Relaxed crystal structures

CsFe2O4 (P-62c), relaxed in r2SCAN+U:
{"group": "P-62c", "cell": {"a": 5.7, "c": 9.175}, "sites": [["Cs", "2b", 0, 0, 0.25], ["Fe", "4f", "1/3", "2/3", 0.0531], ["O", "2c", "1/3", "2/3", 0.25], ["O", "6g", 0.3926, 0, 0]]}

CsFeO2 (Ima2), relaxed in r2SCANh:
{"group": "Ima2", "cell": {"a": 5.959, "b": 8.402, "c": 5.876}, "sites": [["Cs", "4b", 0.25, 0.6264, 0], ["Fe", "4b", 0.25, 0.1264, -0.0041], ["O", "4a", 0, 0, 0.9473], ["O", "4b", 0.25, 0.2048, 0.2915]]}
